Relaxed surfaces of BaNiC2 (P4/nmm)

Miller indices refer to the conventional cell with roughly a = 5.8 Å, c = 4.8 Å. A slab's termination, or an adsorbate's site, needn't be the most stable one. Unless it was free, the lattice is the bulk crystal's, which may come from another functional.

A (100) slab (6 Ba, 12 C and 6 Ni atoms), relaxed in r2SCAN:
24
Lattice="4.8567 0 0 0 5.8809 0 0 0 30.5022" pbc="T T F"
C 1.851 4.411 7.907
Ba 2.883 1.47 7.981
Ni 0.058 4.411 7.965
C 3.127 4.411 7.954
C 1.732 1.47 10.815
C 3.009 1.47 10.818
Ni 4.798 1.47 10.786
Ba 1.606 4.411 10.838
Ba 3.1 1.47 13.769
C 1.772 4.411 13.794
C 3.048 4.411 13.793
Ni 4.838 4.411 13.806
Ni 0.019 1.47 16.697
C 1.809 1.47 16.709
C 3.085 1.47 16.708
Ba 1.757 4.411 16.733
Ba 3.251 1.47 19.665
Ni 0.059 4.411 19.716
C 1.848 4.411 19.684
C 3.124 4.411 19.687
C 1.729 1.47 22.548
Ni 4.798 1.47 22.537
Ba 1.974 4.411 22.522
C 3.006 1.47 22.595

A (301) slab (24 Ba, 48 C and 24 Ni atoms), relaxed in r2SCAN:
96
Lattice="11.7618 0 0 0 15.7123 0 0 0 27.6157" pbc="T T F"
Ba 1.476 1.792 8.847
Ba 7.357 1.792 8.847
C 4.553 0.985 9.111
C 10.434 0.985 9.111
C 4.313 2.24 9.061
C 10.193 2.24 9.061
Ni 4.159 3.962 9.605
Ni 10.04 3.962 9.605
C 1.67 11.122 9.58
C 7.551 11.122 9.58
Ba 4.571 12.243 9.84
Ba 10.452 12.243 9.84
Ni 5.512 15.374 9.855
Ni 11.393 15.374 9.855
C 1.619 12.318 9.981
C 7.5 12.318 9.981
C 4.21 5.578 10.363
C 10.09 5.578 10.363
Ba 1.305 6.019 10.583
Ba 7.186 6.019 10.583
Ni 1.381 14.029 10.558
Ni 7.262 14.029 10.558
C 4.297 6.732 10.903
C 10.177 6.732 10.903
C 1.077 0.019 11.129
C 6.958 0.019 11.129
Ni 4.466 8.376 11.62
Ni 10.347 8.376 11.62
C 1.31 1.161 11.694
C 7.191 1.161 11.694
Ba 4.283 1.59 11.999
Ba 10.163 1.59 11.999
C 4.533 10.07 12.191
C 10.413 10.07 12.191
Ba 1.596 10.162 12.246
Ba 7.477 10.162 12.246
Ni 1.393 2.857 12.281
Ni 7.274 2.857 12.281
C 4.484 11.281 12.598
C 10.365 11.281 12.598
C 1.356 4.497 13.008
C 7.236 4.497 13.008
Ni 4.342 12.942 13.267
Ni 10.223 12.942 13.267
C 1.333 5.65 13.556
C 7.214 5.65 13.556
Ba 4.267 5.779 13.74
Ba 10.148 5.779 13.74
Ba 1.327 14.459 13.804
Ba 7.208 14.459 13.804
C 4.273 14.587 13.987
C 10.154 14.587 13.987
Ni 1.401 7.295 14.277
Ni 7.282 7.295 14.277
C 4.296 0.029 14.536
C 10.177 0.029 14.536
C 1.543 8.957 14.946
C 7.424 8.957 14.946
Ni 4.333 1.668 15.263
Ni 10.214 1.668 15.263
Ba 4.537 10.075 15.298
Ba 10.418 10.075 15.298
C 1.592 10.168 15.353
C 7.473 10.168 15.353
Ba 1.342 2.935 15.545
Ba 7.223 2.935 15.545
C 4.251 3.364 15.85
C 10.132 3.364 15.85
Ni 1.525 11.862 15.924
Ni 7.406 11.862 15.924
C 4.017 4.506 16.415
C 9.898 4.506 16.415
C 1.356 13.506 16.641
C 7.237 13.506 16.641
Ni 4.321 6.209 16.986
Ni 10.202 6.209 16.986
Ba 4.245 14.219 16.961
Ba 10.126 14.219 16.961
C 1.269 14.659 17.18
C 7.15 14.659 17.18
C 4.559 7.919 17.563
C 10.44 7.919 17.563
Ni 2.572 4.864 17.689
Ni 8.453 4.864 17.689
Ba 1.631 7.995 17.703
Ba 7.512 7.995 17.703
Ni 1.219 0.563 17.939
Ni 7.1 0.563 17.939
C 4.611 9.115 17.964
C 10.492 9.115 17.964
C 1.612 3.54 18.433
C 7.493 3.54 18.433
C 1.372 2.285 18.483
C 7.253 2.285 18.483
Ba 4.416 2.734 18.697
Ba 10.297 2.734 18.697

A (301) slab (36 Ba, 72 C and 36 Ni atoms), relaxed in r2SCAN:
144
Lattice="11.7618 0 0 0 15.7123 0 0 0 33.0691" pbc="T T F"
Ba 1.502 1.738 8.933
Ba 7.383 1.738 8.933
C 4.335 2.258 9.136
C 10.216 2.258 9.136
C 4.558 1.002 9.229
C 10.439 1.002 9.229
Ni 4.202 3.998 9.614
Ni 10.083 3.998 9.614
C 1.675 11.187 9.6
C 7.556 11.187 9.6
Ba 4.568 12.289 9.893
Ba 10.449 12.289 9.893
C 1.618 12.37 10.039
C 7.498 12.37 10.039
Ni 5.495 15.396 10.004
Ni 11.376 15.396 10.004
C 4.261 5.632 10.33
C 10.142 5.632 10.33
Ba 1.355 6.018 10.562
Ba 7.236 6.018 10.562
Ni 1.375 14.057 10.681
Ni 7.256 14.057 10.681
C 4.34 6.796 10.85
C 10.221 6.796 10.85
C 1.075 0.046 11.253
C 6.956 0.046 11.253
Ni 4.47 8.43 11.597
Ni 10.351 8.43 11.597
C 1.323 1.194 11.798
C 7.204 1.194 11.798
Ba 4.31 1.719 12.11
Ba 10.191 1.719 12.11
C 4.517 10.1 12.236
C 10.398 10.1 12.236
Ba 1.578 10.239 12.275
Ba 7.458 10.239 12.275
Ni 1.423 2.887 12.394
Ni 7.304 2.887 12.394
C 4.481 11.311 12.644
C 10.362 11.311 12.644
C 1.411 4.546 13.048
C 7.292 4.546 13.048
Ni 4.379 12.985 13.281
Ni 10.26 12.985 13.281
C 1.393 5.722 13.547
C 7.274 5.722 13.547
Ba 4.33 5.978 13.699
Ba 10.211 5.978 13.699
C 4.312 14.619 14.024
C 10.193 14.619 14.024
Ba 1.37 14.674 13.991
Ba 7.251 14.674 13.991
Ni 1.422 7.376 14.237
Ni 7.303 7.376 14.237
C 4.301 0.057 14.572
C 10.182 0.057 14.572
C 1.506 9.016 14.956
C 7.387 9.016 14.956
Ni 4.299 1.7 15.311
Ni 10.18 1.7 15.311
Ba 4.485 10.297 15.421
Ba 10.365 10.297 15.421
C 1.541 10.189 15.453
C 7.422 10.189 15.453
Ba 1.382 3.465 15.811
Ba 7.263 3.465 15.811
C 4.322 3.39 15.892
C 10.203 3.39 15.892
Ni 1.516 11.857 16.098
Ni 7.397 11.857 16.098
C 4.364 4.589 16.325
C 10.245 4.589 16.325
C 1.424 13.527 16.744
C 7.305 13.527 16.744
Ni 4.457 6.259 16.971
Ni 10.338 6.259 16.971
C 1.382 14.726 17.177
C 7.263 14.726 17.177
Ba 4.323 14.651 17.258
Ba 10.203 14.651 17.258
Ba 1.544 7.82 17.648
Ba 7.425 7.82 17.648
C 4.482 7.927 17.616
C 10.363 7.927 17.616
Ni 1.359 0.704 17.758
Ni 7.24 0.704 17.758
C 4.446 9.101 18.113
C 10.327 9.101 18.113
C 1.36 2.347 18.497
C 7.241 2.347 18.497
Ni 4.362 10.74 18.832
Ni 10.243 10.74 18.832
C 1.372 3.497 19.045
C 7.253 3.497 19.045
Ba 4.311 3.443 19.078
Ba 10.192 3.443 19.078
Ba 1.39 12.138 19.37
Ba 7.271 12.138 19.37
C 4.333 12.394 19.522
C 10.214 12.394 19.522
Ni 1.439 5.131 19.788
Ni 7.32 5.131 19.788
C 4.351 13.571 20.021
C 10.232 13.571 20.021
C 1.541 6.805 20.425
C 7.422 6.805 20.425
Ni 4.363 15.23 20.675
Ni 10.244 15.23 20.675
Ba 4.518 7.877 20.794
Ba 10.399 7.877 20.794
C 1.576 8.016 20.833
C 7.457 8.016 20.833
Ba 1.37 0.685 20.96
Ba 7.251 0.685 20.96
C 4.264 1.21 21.272
C 10.144 1.21 21.272
Ni 1.53 9.686 21.472
Ni 7.411 9.686 21.472
C 4.015 2.358 21.816
C 9.896 2.358 21.816
C 1.4 11.32 22.219
C 7.281 11.32 22.219
Ni 4.316 4.059 22.388
Ni 10.197 4.059 22.388
Ba 4.296 12.098 22.508
Ba 10.177 12.098 22.508
C 1.321 12.484 22.739
C 7.201 12.484 22.739
C 4.558 5.747 23.03
C 10.439 5.747 23.03
Ni 2.555 2.72 23.065
Ni 8.436 2.72 23.065
Ba 1.628 5.827 23.176
Ba 7.509 5.827 23.176
C 4.615 6.929 23.469
C 10.496 6.929 23.469
Ni 1.261 14.118 23.455
Ni 7.142 14.118 23.455
C 1.618 1.402 23.84
C 7.499 1.402 23.84
C 1.395 0.146 23.933
C 7.276 0.146 23.933
Ba 4.442 0.666 24.137
Ba 10.323 0.666 24.137
